Relaxed point defects in O5La3YTe (P3m1)

Each is one defect in a periodic cell, named by the atoms that it adds and removes. Nearby atoms may have rearranged, and its site needn't be the most stable one. Unless it was free, the lattice is the bulk crystal's, which may come from another functional.

La in place of one Te atom (La22O35Te6Y7, charge -2, atomic moments summing to 0.5 μB), loosely relaxed in r2SCAN:
70
Lattice="-7.9721 -6.904 0 -9.9651 3.452 0 0 0 -13.4768" pbc="T T T"
O -4 -0.023 -13.466
O -13.809 -3.452 -13.354
O -7.895 -0.091 -13.437
O -12.003 -0.037 -13.404
O -10.01 -3.465 -13.349
La -8.041 -4.584 -12.083
La -9.969 -1.189 -12.051
La -2.049 -1.16 -12.08
La -7.897 2.267 -12.118
La -11.965 -4.572 -11.983
La -13.9 -1.16 -12.048
La -5.995 -1.168 -12.013
O -15.962 -2.311 -11.541
O -9.944 1.163 -11.532
O -7.983 -2.282 -11.372
O -4.037 -2.332 -11.372
O -5.949 1.102 -11.38
O -9.982 -5.784 -11.337
O -11.941 -2.272 -11.315
O -7.853 2.264 -9.76
O -7.956 -4.492 -9.726
O -2.079 -1.275 -9.716
O -13.934 -1.153 -9.655
O -9.96 -1.162 -9.664
O -12.085 -4.514 -9.622
O -5.995 -1.171 -9.597
Y -16.034 -2.328 -9.342
Y -9.991 1.205 -9.332
Y -9.789 -5.885 -9.171
Y -4.024 -2.355 -9.128
Y -11.973 -2.299 -9.1
Y -7.999 -2.279 -9.137
Y -5.952 1.158 -9.133
Te -9.931 -3.586 -6.932
Te -6.104 -3.638 -6.921
Te -14.117 -3.431 -6.896
Te -3.843 -0.052 -6.936
Te -8.019 0.131 -6.904
Te -11.83 0.151 -6.916
La -9.362 3.115 -6.827
La -5.983 -1.147 -4.568
La -12.029 -4.609 -4.548
La -9.948 -1.184 -4.512
La -13.943 -1.135 -4.518
La -7.99 -4.692 -4.384
La -1.913 -1.134 -4.38
La -8.157 2.417 -4.349
O -10.095 -5.726 -3.873
O -11.945 -2.296 -3.908
O -7.951 -2.271 -3.888
O -4.023 -2.332 -3.893
O -5.93 1.091 -3.863
O -15.872 -2.085 -3.704
O -10.067 0.954 -3.698
O -11.963 -4.588 -2.087
O -5.967 -1.16 -2.134
O -8.028 -4.513 -1.978
O -13.914 -1.173 -2.024
O -9.974 -1.199 -1.995
O -2.08 -1.215 -1.986
O -7.905 2.285 -1.779
La -9.963 -5.8 -1.461
La -11.962 -2.326 -1.457
La -4.046 -2.349 -1.462
La -7.947 -2.24 -1.458
La -5.915 1.108 -1.469
La -16.01 -2.272 -1.404
La -9.99 1.169 -1.399
O -8.122 -6.839 -0.002
O -5.997 -3.397 -0.03

La in place of one Te atom (La22O35Te6Y7, charge -4, atomic moments summing to 0.4 μB), loosely relaxed in r2SCAN:
70
Lattice="-7.9721 -6.904 0 -9.9651 3.452 0 0 0 -13.4768" pbc="T T T"
O -3.975 -0.025 -13.456
O -8.204 -6.796 -13.431
O -7.887 -0.18 -13.383
O -12.015 0.016 -13.426
O -10.009 -3.49 -13.322
O -13.736 -3.421 -13.307
La -7.879 2.251 -12.2
La -8.063 -4.623 -12.061
La -13.908 -1.158 -12.079
La -9.936 -1.172 -12.082
La -2.042 -1.126 -12.058
La -11.958 -4.552 -11.955
La -6.009 -1.206 -12.029
O -15.95 -2.34 -11.546
O -9.926 1.175 -11.543
O -7.993 -2.324 -11.354
O -4.028 -2.326 -11.368
O -5.954 1.07 -11.427
O -11.914 -2.207 -11.339
O -10.001 -5.773 -11.208
O -7.848 2.24 -9.778
O -7.902 -4.529 -9.693
O -12.299 -4.37 -9.658
O -2.044 -1.314 -9.69
O -13.948 -1.142 -9.668
O -9.929 -1.131 -9.681
O -6.011 -1.198 -9.616
Y -16.002 -2.379 -9.348
Y -9.942 1.201 -9.338
Y -5.979 1.156 -9.163
Y -8.007 -2.306 -9.134
Y -4.026 -2.348 -9.136
Y -11.989 -2.242 -9.121
Y -9.647 -5.971 -9.029
Te -10.01 -3.521 -6.988
Te -3.955 -0.018 -6.982
Te -6.096 -3.643 -6.941
Te -14.082 -3.43 -6.877
Te -7.987 0.064 -6.915
Te -11.848 0.162 -6.933
La -9.248 3.059 -6.769
La -5.974 -1.166 -4.559
La -8.028 -4.756 -4.461
La -12.061 -4.59 -4.541
La -9.93 -1.189 -4.521
La -13.933 -1.138 -4.514
La -1.858 -1.06 -4.472
La -8.138 2.429 -4.305
O -10.165 -5.683 -3.889
O -11.925 -2.286 -3.905
O -7.942 -2.279 -3.908
O -4.01 -2.333 -3.919
O -5.915 1.055 -3.841
O -15.886 -1.97 -3.727
O -10.134 0.917 -3.735
O -11.975 -4.583 -2.074
O -5.952 -1.184 -2.119
O -8.053 -4.481 -1.997
O -13.899 -1.167 -2.021
O -9.983 -1.209 -1.974
O -2.113 -1.204 -2.04
La -9.947 -5.805 -1.502
La -16.054 -2.268 -1.459
La -11.969 -2.337 -1.457
La -4.013 -2.347 -1.484
La -7.952 -2.245 -1.482
La -5.891 1.084 -1.456
La -10.021 1.204 -1.458
O -7.877 2.265 -1.476
O -6.004 -3.421 -0.007

Y in place of one O atom (La21O34Te7Y8, charge +1, atomic moments summing to 1.3 μB), loosely relaxed in r2SCAN:
70
Lattice="-7.9721 -6.904 0 -9.9651 3.452 0 0 0 -13.4768" pbc="T T T"
O -7.986 -6.869 -13.475
O -9.929 -3.46 -13.471
O -6.01 -3.487 -13.466
O -11.95 0.003 -13.474
La -11.987 -4.578 -12.072
La -2.002 -1.176 -12.084
La -13.935 -1.149 -12.083
La -9.99 -1.128 -12.087
La -5.938 -1.137 -12.073
La -7.979 2.268 -12.066
La -7.973 -4.597 -11.877
O -10.035 -5.789 -11.402
O -15.885 -2.342 -11.393
O -11.934 -2.3 -11.422
O -4 -2.329 -11.42
O -7.967 -2.214 -11.409
O -9.976 1.179 -11.414
O -5.979 1.152 -11.421
O -12.067 -4.578 -9.668
O -13.829 -1.175 -9.678
O -2.076 -1.249 -9.678
O -5.902 -1.063 -9.668
O -10.016 -1.029 -9.682
O -7.941 2.205 -9.664
Y -10.355 -5.967 -9.238
Y -15.575 -2.52 -9.221
Y -4.002 -2.362 -9.174
Y -11.899 -2.282 -9.176
Y -7.963 -1.852 -9.248
Y -10.012 1.197 -9.173
Y -5.981 1.153 -9.126
Y -7.989 -4.583 -7.877
Te -13.908 -3.48 -6.857
Te -11.961 0.011 -6.904
Te -4.036 -0.029 -6.859
Te -7.981 0.052 -6.858
Te -5.768 -3.362 -6.846
Te -10.176 -3.333 -6.836
Te -9.945 3.237 -6.841
La -11.961 -4.634 -4.474
La -13.92 -1.177 -4.49
La -2.02 -1.166 -4.502
La -9.96 -1.118 -4.491
La -6.001 -1.143 -4.483
La -7.948 2.31 -4.481
La -7.97 -4.604 -4.423
O -9.949 -5.762 -3.874
O -15.943 -2.286 -3.87
O -11.94 -2.316 -3.864
O -7.985 -2.312 -3.872
O -3.998 -2.313 -3.873
O -9.962 1.168 -3.87
O -5.979 1.143 -3.849
O -11.946 -4.618 -2.06
O -7.973 -4.603 -2.11
O -13.942 -1.157 -2.065
O -5.993 -1.163 -2.066
O -2.002 -1.155 -2.077
O -9.963 -1.144 -2.07
O -7.969 2.319 -2.071
La -11.953 -2.312 -1.459
La -3.989 -2.3 -1.466
La -9.956 1.158 -1.462
La -9.942 -5.757 -1.412
La -15.954 -2.287 -1.411
La -7.979 -2.318 -1.41
La -5.984 1.146 -1.436
O -13.933 -3.455 -0.021
O -7.982 0.032 -0.032
O -3.998 -0.028 -0.018

Y in place of one O atom (La21O34Te7Y8, charge +3, atomic moments summing to 1.5 μB), loosely relaxed in r2SCAN:
70
Lattice="-7.9721 -6.904 0 -9.9651 3.452 0 0 0 -13.4768" pbc="T T T"
O -11.967 0.002 -13.47
O -14.129 -3.296 -13.367
O -8.005 -0.256 -13.363
O -3.772 0.078 -13.385
La -7.985 -4.613 -12.525
La -11.887 -4.604 -12.001
La -13.958 -1.16 -12.013
La -9.939 -1.152 -12.001
La -6.023 -1.206 -11.986
La -2.009 -1.135 -12.02
La -7.999 2.359 -11.991
O -5.969 1.153 -11.497
O -11.892 -2.321 -11.386
O -4.053 -2.331 -11.383
O -9.975 1.216 -11.395
O -9.633 -5.573 -11.02
O -16.319 -2.153 -10.982
O -7.971 -2.719 -10.926
O -12.063 -4.624 -9.662
O -2.144 -1.264 -9.651
O -13.78 -1.213 -9.651
O -7.883 2.188 -9.652
O -9.953 -0.954 -9.632
O -5.976 -1.01 -9.641
Y -7.943 -4.649 -9.419
Y -5.961 1.17 -9.166
Y -4.04 -2.415 -9.134
Y -11.846 -2.296 -9.142
Y -10.048 1.251 -9.144
Y -2.501 0.823 -8.958
Y -15.401 -2.609 -8.941
Y -7.977 -1.689 -8.915
Te -7.971 -6.811 -7.102
Te -9.869 -3.495 -7.141
Te -6.061 -3.507 -7.12
Te -11.962 -0.006 -6.944
Te -13.73 -3.552 -6.782
Te -4.163 -0.117 -6.798
Te -8.006 0.22 -6.801
La -7.966 -4.604 -4.586
La -1.995 -1.173 -4.628
La -13.928 -1.149 -4.618
La -9.986 -1.133 -4.611
La -11.94 -4.629 -4.503
La -6 -1.153 -4.516
La -7.954 2.331 -4.508
O -9.93 -5.769 -3.965
O -15.946 -2.27 -3.957
O -8 -2.317 -3.97
O -4.008 -2.317 -3.95
O -11.931 -2.314 -3.939
O -9.958 1.172 -3.94
O -5.975 1.146 -3.848
O -13.918 -1.153 -2.174
O -2.011 -1.186 -2.181
O -9.983 -1.12 -2.173
O -11.986 -4.592 -2.054
O -7.973 -4.603 -2.083
O -5.955 -1.135 -2.064
O -7.961 2.266 -2.054
La -9.99 -5.816 -1.567
La -15.882 -2.301 -1.556
La -8.004 -2.251 -1.565
La -11.931 -2.263 -1.501
La -3.969 -2.343 -1.512
La -10.008 1.157 -1.506
La -5.971 1.143 -1.44
O -5.966 -3.514 -0.001
O -9.917 -3.398 -0.006
O -0.064 0.01 -0.032

Y in place of one O atom (La21O34Te7Y8, charge +5), loosely relaxed in r2SCAN:
70
Lattice="-7.9721 -6.904 0 -9.9651 3.452 0 0 0 -13.4768" pbc="T T T"
O -8.041 -6.865 -13.468
O -5.968 -3.538 -13.467
O -9.897 -3.402 -13.469
O -8.013 -0.267 -13.361
O -11.952 0.001 -13.425
O -14.136 -3.3 -13.335
O -3.763 0.082 -13.336
La -7.973 -4.597 -12.679
La -11.92 -4.599 -11.999
La -13.935 -1.171 -12.011
La -5.996 -1.195 -11.998
La -2.017 -1.161 -12.019
La -9.955 -1.13 -12.014
La -8.002 2.359 -11.984
O -5.988 1.148 -11.501
O -4.05 -2.355 -11.372
O -11.879 -2.333 -11.37
O -9.972 1.233 -11.372
O -9.541 -5.503 -10.854
O -6.397 -5.519 -10.852
O -7.962 -2.793 -10.849
O -12.071 -4.68 -9.659
O -5.981 -1.022 -9.655
Y -7.967 -4.608 -9.648
O -13.786 -1.27 -9.631
O -2.179 -1.231 -9.64
O -9.944 -0.952 -9.636
O -7.846 2.249 -9.649
Y -5.982 1.148 -9.183
Y -4.033 -2.432 -9.135
Y -11.82 -2.28 -9.137
Y -10.059 1.251 -9.139
Y -15.378 -2.611 -8.865
Y -7.984 -1.659 -8.875
Y -2.542 0.817 -8.882
Te -7.972 -6.78 -7.182
Te -9.84 -3.519 -7.185
Te -6.092 -3.524 -7.172
Te -11.963 0.002 -6.971
Te -13.711 -3.56 -6.804
Te -4.199 -0.153 -6.8
Te -7.999 0.264 -6.8
La -7.967 -4.605 -4.571
La -2.002 -1.189 -4.628
La -13.912 -1.15 -4.632
La -9.991 -1.127 -4.634
La -11.936 -4.645 -4.497
La -6.017 -1.152 -4.506
La -7.948 2.33 -4.498
O -9.921 -5.781 -3.98
O -15.941 -2.262 -3.983
O -11.927 -2.331 -3.957
O -8.01 -2.323 -3.989
O -4.017 -2.32 -3.959
O -9.958 1.186 -3.955
O -5.977 1.148 -3.845
O -13.898 -1.158 -2.183
O -2.021 -1.199 -2.18
O -9.993 -1.107 -2.191
O -11.986 -4.601 -2.05
O -7.97 -4.606 -2.052
O -5.953 -1.135 -2.062
O -7.963 2.268 -2.054
La -10.007 -5.836 -1.584
La -15.853 -2.305 -1.584
La -8.018 -2.22 -1.587
La -3.973 -2.356 -1.521
La -11.92 -2.269 -1.522
La -10.011 1.157 -1.517
La -5.979 1.141 -1.438

Y in place of one O atom (La21O34Te7Y8, charge -1), relaxed in r2SCAN:
70
Lattice="-7.9721 -6.904 0 -9.9651 3.452 0 0 0 -13.4768" pbc="T T T"
La -11.997 -4.546 -12.065
La -1.983 -1.202 -12.073
La -13.935 -1.123 -12.067
La -10.004 -1.147 -12.066
La -5.91 -1.139 -12.062
La -7.995 2.254 -12.061
La -7.98 -4.595 -11.711
O -10.123 -5.844 -11.469
O -15.815 -2.382 -11.45
O -7.96 -2.127 -11.46
O -11.953 -2.284 -11.425
O -3.981 -2.322 -11.42
O -9.973 1.161 -11.419
O -5.98 1.156 -11.448
O -12.098 -4.585 -9.667
O -2.105 -1.284 -9.675
O -13.792 -1.189 -9.668
O -10.022 -0.99 -9.672
O -5.895 -1.03 -9.664
O -7.916 2.188 -9.663
Y -10.36 -5.986 -9.288
Y -15.573 -2.505 -9.255
Y -7.967 -1.851 -9.275
Y -4.051 -2.399 -9.158
Y -11.838 -2.311 -9.165
Y -10.007 1.267 -9.166
Y -5.977 1.149 -9.131
Y -8.007 -4.593 -8.054
Te -11.965 0.007 -6.885
Te -13.908 -3.469 -6.846
Te -10.137 -3.359 -6.791
Te -5.821 -3.387 -6.815
Te -7.984 0.038 -6.843
Te -4.021 -0.021 -6.843
Te -9.946 3.28 -6.796
La -11.95 -4.634 -4.468
La -13.931 -1.166 -4.491
La -2.009 -1.158 -4.493
La -9.962 -1.129 -4.486
La -6.009 -1.146 -4.491
La -7.947 2.317 -4.477
La -7.968 -4.604 -4.42
O -11.953 -2.314 -3.855
O -7.99 -2.312 -3.854
O -3.997 -2.304 -3.871
O -9.957 1.162 -3.859
O -9.948 -5.766 -3.847
O -15.939 -2.284 -3.847
O -5.973 1.145 -3.843
O -11.934 -4.622 -2.061
O -7.972 -4.605 -2.075
O -13.945 -1.156 -2.071
O -6.008 -1.164 -2.088
O -1.998 -1.152 -2.074
O -9.962 -1.148 -2.069
O -7.962 2.328 -2.077
La -11.956 -2.314 -1.45
La -4.002 -2.294 -1.461
La -9.946 1.161 -1.453
La -9.94 -5.761 -1.371
La -15.949 -2.284 -1.376
La -7.978 -2.316 -1.375
La -5.979 1.141 -1.429
O -13.908 -3.457 -0.063
O -4.032 -0.053 -0.08
O -7.981 0.048 -0.078
O -9.988 -3.431 -0.002
O -5.945 -3.434 -0.022
O -11.955 0.004 -0.012
O -9.967 3.415 -0.025

Y in place of one O atom (La21O34Te7Y8, charge -3, atomic moments summing to 1.2 μB), loosely relaxed in r2SCAN:
70
Lattice="-7.9721 -6.904 0 -9.9651 3.452 0 0 0 -13.4768" pbc="T T T"
O -13.904 -3.486 -13.377
O -10.002 -3.443 -13.376
O -11.934 0.025 -13.382
O -7.949 -0.034 -13.372
O -3.989 0.023 -13.418
O -10.005 3.408 -13.362
O -5.976 -3.376 -13.35
La -7.959 -4.62 -12.074
La -13.977 -1.147 -12.065
La -7.963 2.312 -12.069
La -11.972 -4.588 -12.013
La -9.965 -1.155 -12.031
La -5.992 -1.166 -12.008
La -1.97 -1.149 -12.011
O -9.966 -5.744 -11.354
O -15.943 -2.303 -11.366
O -11.976 -2.28 -11.352
O -3.971 -2.302 -11.35
O -7.986 -2.322 -11.346
O -9.945 1.145 -11.348
O -5.986 1.144 -11.341
O -7.962 -4.625 -9.66
O -9.976 -1.154 -9.657
O -13.975 -1.143 -9.654
O -7.968 2.314 -9.656
O -11.965 -4.593 -9.643
O -5.969 -1.169 -9.64
O -1.988 -1.145 -9.641
Y -15.948 -2.31 -9.169
Y -9.985 -5.742 -9.132
Y -11.968 -2.286 -9.132
Y -7.999 -2.328 -9.132
Y -3.97 -2.299 -9.121
Y -9.947 1.127 -9.13
Y -5.991 1.121 -9.125
Te -13.889 -3.503 -7.008
Te -10.001 -3.447 -7.002
Te -5.999 -3.371 -6.986
Te -0.093 -0.065 -7.021
Te -11.938 0.002 -6.958
Te -7.966 -0.049 -7.001
Te -3.99 0.013 -6.932
Y -15.983 -2.355 -5.406
La -11.992 -4.466 -4.481
La -9.882 -1.198 -4.501
La -5.967 -1.196 -4.477
La -1.917 -1.071 -4.511
La -8.284 -4.469 -4.423
La -13.793 -0.988 -4.448
La -7.956 1.906 -4.424
O -10.165 -5.818 -3.801
O -7.905 -2.259 -3.804
O -11.932 -2.163 -3.811
O -3.88 -2.195 -3.806
O -10.143 1.036 -3.816
O -5.786 1.065 -3.815
O -11.971 -4.56 -1.992
O -5.941 -1.162 -1.997
O -13.917 -1.094 -1.957
O -9.952 -1.15 -1.957
O -1.99 -1.134 -1.973
O -7.963 2.225 -1.958
O -8.017 -4.592 -1.925
La -15.953 -2.324 -1.649
La -10.001 -5.748 -1.428
La -11.939 -2.297 -1.429
La -7.953 -2.281 -1.438
La -3.973 -2.268 -1.408
La -9.99 1.146 -1.439
La -5.945 1.142 -1.44

Y in place of one O atom (La21O34Te7Y8, charge +2, atomic moments summing to 0.7 μB), loosely relaxed in r2SCAN:
70
Lattice="-7.9721 -6.904 0 -9.9651 3.452 0 0 0 -13.4768" pbc="T T T"
O -7.994 -6.854 -13.475
O -9.922 -3.469 -13.47
O -6.024 -3.503 -13.461
O -11.941 0.001 -13.47
O -3.974 -0.018 -13.471
La -11.973 -4.593 -12.061
La -13.953 -1.162 -12.087
La -1.995 -1.16 -12.091
La -9.999 -1.123 -12.097
La -5.938 -1.136 -12.079
La -7.972 2.271 -12.069
La -7.973 -4.594 -11.956
O -9.989 -5.764 -11.357
O -15.926 -2.327 -11.359
O -11.947 -2.307 -11.418
O -3.993 -2.333 -11.427
O -7.972 -2.233 -11.395
O -5.972 1.148 -11.413
O -9.975 1.183 -11.408
O -12.03 -4.601 -9.656
O -13.881 -1.18 -9.676
O -2.071 -1.219 -9.677
O -5.893 -1.087 -9.673
O -10.034 -1.043 -9.689
O -7.924 2.212 -9.662
Y -7.978 -1.8 -9.253
Y -10.289 -5.967 -9.192
Y -15.629 -2.55 -9.194
Y -11.952 -2.269 -9.193
Y -3.977 -2.344 -9.201
Y -10.008 1.178 -9.18
Y -5.959 1.146 -9.13
Y -7.967 -4.517 -7.761
Te -13.905 -3.487 -6.866
Te -10.247 -3.334 -6.858
Te -5.691 -3.345 -6.854
Te -11.964 -0.003 -6.919
Te -4.033 -0.034 -6.867
Te -7.982 0.061 -6.857
Te -9.951 3.241 -6.882
La -11.974 -4.643 -4.47
La -13.906 -1.186 -4.482
La -2.023 -1.17 -4.505
La -9.957 -1.119 -4.495
La -5.993 -1.14 -4.478
La -7.954 2.307 -4.487
La -7.972 -4.607 -4.397
O -9.952 -5.763 -3.882
O -15.944 -2.284 -3.881
O -11.93 -2.325 -3.872
O -7.978 -2.316 -3.881
O -3.998 -2.32 -3.877
O -5.99 1.139 -3.854
O -9.967 1.166 -3.886
O -11.957 -4.62 -2.063
O -7.976 -4.601 -2.103
O -13.934 -1.164 -2.067
O -5.984 -1.161 -2.06
O -2.006 -1.159 -2.083
O -9.96 -1.143 -2.078
O -7.975 2.314 -2.079
La -11.946 -2.317 -1.462
La -3.982 -2.309 -1.466
La -9.962 1.156 -1.47
La -9.958 -5.762 -1.426
La -15.95 -2.295 -1.43
La -7.977 -2.305 -1.42
La -5.991 1.151 -1.435
O -13.954 -3.454 -0.005
O -7.984 0.031 -0.021

Y in place of one O atom (La21O34Te7Y8, charge +4, atomic moments summing to 0.8 μB), loosely relaxed in r2SCAN:
70
Lattice="-7.9721 -6.904 0 -9.9651 3.452 0 0 0 -13.4768" pbc="T T T"
O -5.969 -3.53 -13.453
O -7.996 -0.289 -13.35
O -11.95 0 -13.44
O -3.779 0.069 -13.374
O -14.142 -3.284 -13.333
La -7.998 -4.612 -12.588
La -11.901 -4.593 -12.013
La -13.927 -1.153 -12.021
La -5.996 -1.195 -12.002
La -9.946 -1.13 -12.013
La -2.002 -1.139 -12.025
La -7.988 2.372 -11.973
O -5.97 1.144 -11.504
O -11.878 -2.315 -11.389
O -4.043 -2.34 -11.376
O -9.955 1.233 -11.384
O -9.623 -5.547 -11.003
O -16.399 -2.141 -10.857
O -8.032 -2.808 -10.839
O -12.081 -4.622 -9.673
O -2.146 -1.26 -9.66
O -5.991 -1.029 -9.658
O -13.786 -1.268 -9.647
O -9.953 -0.941 -9.635
O -7.833 2.231 -9.635
Y -8.007 -4.645 -9.529
Y -11.818 -2.283 -9.151
Y -5.958 1.144 -9.174
Y -4.033 -2.417 -9.137
Y -10.056 1.259 -9.144
Y -2.546 0.822 -8.955
Y -15.376 -2.607 -8.885
Y -7.99 -1.668 -8.889
Te -9.856 -3.51 -7.151
Te -6.085 -3.526 -7.167
Te -7.974 -6.781 -7.149
Te -11.971 -0.003 -6.951
Te -13.715 -3.553 -6.791
Te -4.172 -0.136 -6.792
Te -8.009 0.243 -6.797
La -7.964 -4.602 -4.573
La -1.998 -1.181 -4.631
La -13.914 -1.149 -4.616
La -9.984 -1.126 -4.623
La -11.93 -4.64 -4.503
La -6.002 -1.148 -4.515
La -7.951 2.331 -4.498
O -9.922 -5.776 -3.97
O -15.936 -2.264 -3.966
O -8 -2.317 -3.979
O -4.012 -2.324 -3.957
O -11.927 -2.321 -3.947
O -9.953 1.186 -3.947
O -5.973 1.15 -3.85
O -13.906 -1.153 -2.172
O -2.013 -1.19 -2.181
O -9.982 -1.11 -2.184
O -11.982 -4.595 -2.051
O -7.97 -4.605 -2.076
O -5.952 -1.137 -2.068
O -7.956 2.268 -2.05
La -9.992 -5.824 -1.574
La -15.871 -2.299 -1.559
La -8.01 -2.242 -1.572
La -11.916 -2.263 -1.512
La -3.969 -2.343 -1.517
La -10.004 1.164 -1.512
La -5.968 1.139 -1.441
O -8.031 -6.878 -0.021
O -9.906 -3.393 -0.014

Y in place of one O atom (La21O34Te7Y8, charge -2, atomic moments summing to 0.6 μB), loosely relaxed in r2SCAN:
70
Lattice="-7.9721 -6.904 0 -9.9651 3.452 0 0 0 -13.4768" pbc="T T T"
O -13.907 -3.501 -13.389
O -10.016 -3.45 -13.392
O -5.978 -3.392 -13.359
O -11.941 0.025 -13.388
O -7.946 -0.031 -13.4
O -3.972 0.017 -13.429
O -9.991 3.422 -13.394
La -7.962 -4.615 -12.062
La -13.977 -1.148 -12.056
La -11.97 -4.593 -11.999
La -9.976 -1.155 -12.021
La -5.991 -1.171 -11.998
La -1.974 -1.147 -12.002
La -7.959 2.312 -12.049
O -15.946 -2.305 -11.36
O -9.964 -5.745 -11.349
O -11.977 -2.283 -11.344
O -7.992 -2.315 -11.347
O -3.974 -2.301 -11.346
O -9.945 1.147 -11.348
O -5.987 1.137 -11.335
O -7.966 -4.612 -9.653
O -11.974 -4.598 -9.628
O -5.977 -1.165 -9.627
O -13.977 -1.142 -9.645
O -9.978 -1.147 -9.646
O -1.988 -1.149 -9.634
O -7.965 2.309 -9.642
Y -15.952 -2.307 -9.166
Y -9.988 -5.738 -9.129
Y -11.974 -2.28 -9.123
Y -8.005 -2.318 -9.128
Y -3.969 -2.297 -9.117
Y -9.95 1.129 -9.123
Y -5.992 1.124 -9.112
Te -13.897 -3.492 -6.98
Te -10.016 -3.451 -6.991
Te -6.006 -3.355 -6.997
Te -7.968 -0.044 -6.95
Te -0.107 -0.047 -7.022
Te -11.945 0.013 -6.944
Te -3.97 0.009 -6.91
Y -16.015 -2.294 -5.434
La -12.011 -4.529 -4.477
La -5.88 -1.254 -4.49
La -9.961 -1.236 -4.52
La -1.86 -1.086 -4.505
La -8.286 -4.418 -4.412
La -13.792 -1.019 -4.446
La -7.943 2.033 -4.444
O -10.143 -5.823 -3.823
O -11.956 -2.225 -3.815
O -3.832 -2.218 -3.813
O -7.92 -2.1 -3.817
O -9.996 1.013 -3.825
O -5.932 1.016 -3.824
O -11.987 -4.596 -2.028
O -8.021 -4.565 -1.952
O -5.926 -1.171 -2.006
O -13.918 -1.114 -1.966
O -9.964 -1.148 -1.973
O -1.96 -1.149 -2.004
O -7.957 2.217 -2.001
La -15.964 -2.31 -1.634
La -9.994 -5.757 -1.435
La -11.942 -2.322 -1.423
La -7.956 -2.266 -1.431
La -3.955 -2.283 -1.405
La -9.979 1.143 -1.417
La -5.949 1.128 -1.415

Y in place of one Te atom (La21O35Te6Y8, charge +1, atomic moments summing to 1.4 μB), loosely relaxed in r2SCAN:
70
Lattice="-7.9721 -6.904 0 -9.9651 3.452 0 0 0 -13.4768" pbc="T T T"
O -17.855 -3.402 -13.464
O -4.053 -0.026 -13.469
O -13.938 -3.423 -13.391
O -9.969 -3.415 -13.439
O -12.005 -0.077 -13.437
La -12.003 -4.571 -12.052
La -7.927 -4.577 -12.054
La -7.915 2.346 -12.053
La -13.927 -1.157 -11.956
La -9.966 -1.228 -12.041
La -1.996 -1.173 -12.033
La -5.951 -1.138 -11.982
O -9.967 -5.757 -11.492
O -9.938 1.13 -11.499
O -7.94 -2.275 -11.36
O -5.958 1.145 -11.354
O -15.946 -2.294 -11.322
O -11.95 -2.309 -11.311
O -3.955 -2.288 -11.312
O -7.995 -4.535 -9.691
O -7.914 2.258 -9.687
O -11.964 -4.585 -9.648
O -9.942 -1.186 -9.646
O -13.914 -1.141 -9.575
O -5.956 -1.139 -9.579
O -1.922 -1.144 -9.597
Y -9.956 -5.656 -9.313
Y -9.866 1.1 -9.313
Y -16.037 -2.359 -9.101
Y -11.958 -2.307 -9.089
Y -7.957 -2.287 -9.114
Y -3.978 -2.327 -9.083
Y -5.952 1.158 -9.116
Y -0.85 -0.483 -6.951
Te -9.9 -3.593 -6.912
Te -6.011 -3.514 -6.914
Te -14.011 -3.439 -6.907
Te -3.858 -0.014 -6.895
Te -11.869 0.083 -6.896
Te -8.022 0.132 -6.919
La -13.948 -1.151 -4.552
La -5.976 -1.164 -4.566
La -11.959 -4.6 -4.511
La -7.97 -4.633 -4.459
La -9.941 -1.167 -4.521
La -7.979 2.309 -4.465
La -1.996 -1.172 -4.261
O -15.931 -2.297 -3.88
O -11.943 -2.297 -3.924
O -7.963 -2.3 -3.905
O -4.005 -2.326 -3.864
O -5.963 1.132 -3.912
O -9.997 -5.739 -3.779
O -9.939 1.1 -3.782
O -5.967 -1.173 -2.151
O -11.972 -4.588 -2.055
O -7.969 -4.594 -2.058
O -13.948 -1.168 -2.122
O -9.959 -1.169 -2.078
O -7.941 2.299 -2.058
O -1.981 -1.165 -1.93
La -11.967 -2.28 -1.473
La -7.947 -2.273 -1.464
La -5.958 1.09 -1.471
La -9.968 -5.718 -1.383
La -15.935 -2.298 -1.449
La -4.03 -2.349 -1.416
La -9.902 1.114 -1.385
O -7.907 -0.042 -0.066
O -5.94 -3.44 -0.002

Y in place of one Te atom (La21O35Te6Y8, charge +3), relaxed in r2SCAN:
70
Lattice="-7.9721 -6.904 0 -9.9651 3.452 0 0 0 -13.4768" pbc="T T T"
O -10.073 -3.428 -13.453
O -12.019 0.066 -13.397
O -5.818 -3.371 -13.348
La -1.985 -1.202 -12.211
La -12.021 -4.544 -12.1
La -7.973 -4.535 -12.142
La -7.969 2.217 -12.071
La -5.889 -1.186 -11.975
La -13.976 -1.097 -11.98
La -10.042 -1.136 -11.994
O -9.982 -5.802 -11.487
O -16.029 -2.365 -11.468
O -7.982 -2.239 -11.479
O -5.933 1.092 -11.391
O -12.025 -2.257 -11.344
O -10.049 1.196 -11.244
O -3.818 -2.238 -11.067
O -8.03 -4.444 -9.774
O -11.987 -4.506 -9.698
O -7.826 2.197 -9.685
O -14.125 -1.246 -9.612
O -9.973 -1.209 -9.633
O -6.044 -1.223 -9.58
Y -9.983 -5.432 -9.374
Y -16.113 -2.473 -9.268
Y -8.028 -2.261 -9.185
Y -12.039 -2.269 -9.119
Y -9.714 1.131 -9.08
Y -5.913 1.14 -9.15
Y -4.325 -2.557 -8.954
O -0.257 -0.141 -8.679
Te -3.79 -0.054 -7.096
Te -14.05 -3.48 -6.953
Te -11.883 0.159 -7.037
Te -6.266 -3.782 -6.883
Te -9.964 -3.5 -6.908
Te -7.902 -0.003 -6.908
Y -8.777 -6.339 -6.814
La -11.989 -4.644 -4.594
La -13.957 -1.211 -4.576
La -9.966 -1.175 -4.555
La -6.003 -1.195 -4.568
La -8.027 2.312 -4.544
La -2.006 -1.251 -4.391
La -7.94 -4.589 -4.239
O -9.933 -5.814 -3.994
O -11.957 -2.353 -3.972
O -4.041 -2.377 -3.959
O -5.962 1.085 -3.971
O -7.989 -2.273 -3.85
O -9.972 1.077 -3.892
O -15.914 -2.296 -3.82
O -11.939 -4.66 -2.158
O -13.932 -1.205 -2.115
O -10.005 -1.184 -2.115
O -6.011 -1.182 -2.144
O -2.032 -1.186 -2.086
O -7.947 2.283 -2.148
O -7.959 -4.588 -1.899
La -11.958 -2.358 -1.516
La -4.048 -2.36 -1.499
La -9.928 1.132 -1.487
La -5.978 1.104 -1.529
La -10.004 -5.802 -1.449
La -15.867 -2.388 -1.42
La -8.016 -2.197 -1.407
O -8.033 0.053 -0.072
O -9.998 3.286 -0.066
O -13.947 -3.528 -0.034
O -3.972 -0.115 -0.04
